Relaxed surfaces of PtO2 (P-3m1)

Miller indices refer to the conventional cell with roughly a = 3.1 Å, c = 4.2 Å. A slab's termination, or an adsorbate's site, needn't be the most stable one. Unless it was free, the lattice is the bulk crystal's, which may come from another functional.

A (0001) slab (8 O and 4 Pt atoms), relaxed in r2SCAN+rVV10:
12
Lattice="3.1221 0 0 -1.561 2.7038 0 0 0 28.1508" pbc="T T F"
O 1.561 0.901 7.09
Pt 0 0 8.026
O 0 1.803 8.955
O 1.561 0.901 11.132
Pt 0 0 12.061
O 0 1.803 12.99
O 1.561 0.901 15.161
Pt 0 0 16.09
O 0 1.803 17.019
O 1.561 0.901 19.196
Pt 0 0 20.125
O 0 1.803 21.06
